Relaxed crystal structures

NdCuO3 (Pnma), relaxed in r2SCAN:
{"group": "Pnma", "cell": {"a": 5.443, "b": 7.652, "c": 5.414}, "sites": [["Nd", "4c", 0.042, 0.25, 0.4909], ["Cu", "4a", 0, 0, 0], ["O", "4c", 0.489, 0.25, 0.5734], ["O", "8d", 0.2163, 0.5399, 0.7168]]}

TlNiO3 (Pnma), relaxed in r2SCAN:
{"group": "Pnma", "cell": {"a": 5.354, "b": 7.58, "c": 5.237}, "sites": [["Tl", "4c", 0.0476, 0.25, 0.4848], ["Ni", "4a", 0, 0, 0], ["O", "4c", 0.4588, 0.25, 0.6025], ["O", "8d", 0.208, 0.556, 0.705]]}

NdNiO3 (Pnma), relaxed in r2SCAN:
{"group": "Pnma", "cell": {"a": 5.391, "b": 7.604, "c": 5.387}, "sites": [["Nd", "4c", 0.0391, 0.25, 0.4919], ["Ni", "4a", 0, 0, 0], ["O", "4c", 0.4907, 0.25, 0.5722], ["O", "8d", 0.217, 0.5391, 0.7176]]}
